Relaxed structures: Fm-3m TiN(100) on P63/mmc K3Sb(10-11)

8 cells of TiN(100) on 1 of K3Sb(10-11), with [01-1] along [1-210]; the film is strained by +0.7% and −0.6% in the plane and +0.2% along its normal. The learned potential PET-MAD placed the film on the substrate, for up to three pairs of terminations. DFT then relaxed up to 6 Å on each side of the interface, with the rest of the substrate held and the rest of the film rigid, and the same atoms of each slab alone.

The interface (30 K, 48 N, 10 Sb and 48 Ti atoms), relaxed in r2SCAN+rVV10:
136
Lattice="6.0301 0 0 -3.015 11.8999 0 0 0 50.4" pbc="T T F"
K -0.014 7.343 7.694
K 3.014 10.75 7.908
K 3.013 2.53 8.047
Sb -0.003 4.273 9.127
Sb -0.002 10.631 9.627
K 3.011 5.35 10.408
K -0.002 1.24 10.677
K 0.001 7.486 11.446
K 3.011 9.811 11.962
K 3.015 0.331 12.873
K 0 4.295 12.875
Sb 3.015 6.663 13.655
Sb 0 1.095 14.437
K 3.015 3.463 15.218
K 0 7.427 15.219
K 3.015 9.795 16
K 3.015 0.254 16.785
K 0 2.623 17.566
K 3.015 6.586 17.567
Sb 0 8.954 18.348
Sb 3.015 3.387 19.13
K 0 5.755 19.91
K 3.015 9.718 19.912
K 3.015 0.187 20.692
K 0 2.546 21.477
K 3.015 4.914 22.258
K 0 8.878 22.259
Sb 3.015 11.246 23.04
Sb 0 5.678 23.822
K 3.015 0.11 24.604
K 3.015 8.046 24.603
K -0.031 2.475 25.394
K 3.002 4.764 25.818
K 2.952 11.115 26.796
K -0.066 7.041 27.309
Sb 2.878 1.693 27.568
Sb 2.942 8.189 28.733
K -0.163 10.241 29.184
K -0.209 1.786 29.301
K 2.735 4.697 29.349
N 5.13 1.004 32.042
N -0.908 3.974 32.03
N 2.11 3.981 32.047
N -0.894 9.939 32.029
N 2.101 1.003 32.08
N -0.897 6.938 32.084
N 2.102 6.926 32.112
Ti 3.597 8.428 32.079
N 2.096 9.939 32.089
Ti 3.604 2.482 32.241
Ti 0.619 8.42 32.204
Ti -2.416 11.4 32.24
Ti 0.614 2.494 32.284
Ti 0.59 5.47 32.257
Ti 3.633 5.487 32.277
Ti 0.605 11.428 32.263
Ti 5.123 1.001 34.243
N 0.601 2.492 34.236
N 3.614 2.486 34.219
Ti -0.913 3.973 34.248
Ti 2.112 3.978 34.246
N 0.597 5.47 34.223
N 3.617 5.468 34.236
Ti -0.921 6.975 34.239
Ti 2.121 6.967 34.24
N 0.599 8.438 34.2
N 3.616 8.44 34.171
Ti -0.921 9.906 34.218
Ti 2.12 9.906 34.23
N -2.416 11.407 34.213
N 0.6 11.403 34.222
Ti 2.106 0.997 34.252
Ti 0.599 2.486 36.31
Ti 3.615 2.489 36.306
Ti 0.598 5.464 36.312
Ti 3.616 5.467 36.31
Ti 0.6 8.441 36.303
Ti 3.614 8.438 36.306
N -0.908 9.924 36.349
Ti -2.416 11.407 36.306
Ti 0.598 11.415 36.307
N 2.106 0.999 36.362
N 5.122 0.999 36.359
N -0.908 3.977 36.359
N 2.107 3.977 36.361
N -0.908 6.954 36.356
N 2.106 6.953 36.359
N 2.107 9.924 36.353
N 0.601 2.488 38.432
N 3.616 2.488 38.432
N 0.601 5.463 38.432
N 3.616 5.463 38.432
N 0.601 8.438 38.432
N 3.616 8.438 38.432
N -2.414 11.413 38.432
N 0.601 11.413 38.432
Ti 2.106 1.001 38.462
Ti 5.121 1.001 38.462
Ti -0.909 3.976 38.462
Ti 2.106 3.976 38.462
Ti -0.909 6.951 38.462
Ti 2.106 6.951 38.462
Ti -0.909 9.926 38.462
Ti 2.106 9.926 38.462
Ti 0.599 2.487 40.541
Ti 3.615 2.487 40.541
Ti 0.599 5.462 40.541
Ti 3.615 5.462 40.541
Ti 0.599 8.437 40.541
Ti 3.615 8.437 40.541
Ti -2.416 11.412 40.541
Ti 0.599 11.412 40.541
N 2.109 1 40.562
N 5.124 1 40.562
N -0.906 3.975 40.562
N 2.109 3.975 40.562
N -0.906 6.95 40.562
N 2.109 6.95 40.562
N -0.906 9.925 40.562
N 2.109 9.925 40.562
Ti 2.109 0.999 42.542
Ti 5.124 0.999 42.542
Ti -0.906 3.974 42.542
Ti 2.109 3.974 42.542
Ti -0.906 6.949 42.542
Ti 2.109 6.949 42.542
Ti -0.906 9.924 42.542
Ti 2.109 9.924 42.542
N 0.603 2.489 42.723
N 3.618 2.489 42.723
N 0.603 5.464 42.723
N 3.618 5.464 42.723
N 0.603 8.439 42.723
N 3.618 8.439 42.723
N -2.412 11.414 42.723
N 0.603 11.414 42.723

The slab of P63/mmc K3Sb(10-11) alone (30 K and 10 Sb atoms), relaxed in r2SCAN+rVV10:
40
Lattice="6.0301 0 0 -3.015 11.8999 0 0 0 35.84" pbc="T T F"
K -0.014 7.343 6.879
K 3.014 10.75 7.093
K 3.013 2.53 7.231
Sb -0.003 4.273 8.311
Sb -0.002 10.631 8.811
K 3.011 5.35 9.592
K -0.002 1.24 9.862
K 0.001 7.486 10.63
K 3.011 9.811 11.146
K 3.015 0.331 12.057
K 0 4.295 12.059
Sb 3.015 6.663 12.84
Sb 0 1.095 13.622
K 3.015 3.463 14.402
K 0 7.427 14.404
K 3.015 9.795 15.184
K 3.015 0.254 15.969
K 0 2.623 16.75
K 3.015 6.586 16.752
Sb 0 8.954 17.532
Sb 3.015 3.387 18.314
K 0 5.755 19.095
K 3.015 9.718 19.096
K 3.015 0.187 19.877
K 0 2.546 20.662
K 3.015 4.914 21.443
K 0 8.878 21.444
Sb 3.015 11.246 22.225
Sb 0 5.678 23.007
K 3.015 0.11 23.789
K 3.015 8.046 23.787
K 0 2.525 24.689
K 3.013 4.849 25.196
K 3.012 11.099 25.974
K 0.001 6.984 26.253
Sb 3.017 1.712 27.042
Sb 3.017 8.073 27.536
K 0 9.819 28.602
K 0.005 1.591 28.751
K 3.025 4.998 28.961

The strained slab of Fm-3m TiN(100) alone (48 N and 48 Ti atoms), relaxed in r2SCAN+rVV10:
96
Lattice="6.0301 0 0 -3.015 11.8999 0 0 0 24" pbc="T T F"
N 2.089 0.997 6.68
N 5.104 0.997 6.68
N -0.926 3.972 6.68
N 2.089 3.972 6.68
N -0.926 6.947 6.68
N 2.089 6.947 6.68
N -0.926 9.922 6.68
N 2.089 9.922 6.68
Ti 0.581 2.485 6.851
Ti 3.596 2.484 6.851
Ti 0.581 5.46 6.851
Ti 3.596 5.459 6.851
Ti 0.581 8.434 6.851
Ti 3.596 8.434 6.851
Ti -2.434 11.409 6.851
Ti 0.581 11.409 6.851
N 0.581 2.485 8.824
N 3.596 2.485 8.824
N 0.581 5.46 8.824
N 3.596 5.459 8.824
N 0.581 8.434 8.824
N 3.596 8.434 8.824
N -2.434 11.409 8.824
N 0.581 11.409 8.824
Ti 2.089 0.997 8.857
Ti 5.104 0.997 8.857
Ti -0.926 3.972 8.857
Ti 2.089 3.972 8.857
Ti -0.927 6.947 8.857
Ti 2.089 6.947 8.857
Ti -0.926 9.922 8.857
Ti 2.089 9.922 8.857
Ti 0.582 2.485 10.915
Ti 3.597 2.485 10.915
Ti 0.581 5.459 10.915
Ti 3.597 5.46 10.914
Ti 0.582 8.434 10.914
Ti 3.597 8.434 10.915
Ti -2.433 11.409 10.915
Ti 0.581 11.409 10.915
N 2.089 0.997 10.972
N 5.104 0.997 10.972
N -0.926 3.972 10.972
N 2.089 3.972 10.972
N -0.926 6.947 10.972
N 2.089 6.947 10.972
N -0.926 9.922 10.972
N 2.089 9.922 10.972
N 0.583 2.484 13.045
N 3.598 2.484 13.045
N 0.583 5.459 13.045
N 3.598 5.459 13.045
N 0.583 8.434 13.045
N 3.598 8.434 13.045
N -2.432 11.409 13.045
N 0.583 11.409 13.045
Ti 2.088 0.998 13.074
Ti 5.103 0.998 13.074
Ti -0.927 3.973 13.074
Ti 2.088 3.973 13.074
Ti -0.927 6.948 13.074
Ti 2.088 6.948 13.074
Ti -0.927 9.923 13.074
Ti 2.088 9.923 13.074
N 2.091 0.996 15.174
N 5.106 0.996 15.174
Ti 0.581 2.484 15.154
Ti 3.596 2.484 15.154
N -0.924 3.971 15.174
N 2.091 3.971 15.174
Ti 0.581 5.459 15.154
Ti 3.596 5.459 15.154
N -0.924 6.946 15.174
N 2.091 6.946 15.174
Ti 0.581 8.434 15.154
Ti 3.596 8.434 15.154
N -0.924 9.921 15.174
N 2.091 9.921 15.174
Ti -2.434 11.409 15.154
Ti 0.581 11.409 15.154
Ti 2.091 0.996 17.154
Ti 5.106 0.996 17.154
Ti -0.924 3.971 17.154
Ti 2.091 3.971 17.154
Ti -0.924 6.946 17.154
Ti 2.091 6.946 17.154
Ti -0.924 9.921 17.154
Ti 2.091 9.921 17.154
N 0.585 2.485 17.336
N 3.6 2.485 17.336
N 0.585 5.46 17.336
N 3.6 5.46 17.336
N 0.585 8.435 17.336
N 3.6 8.435 17.336
N -2.43 11.41 17.336
N 0.585 11.41 17.336
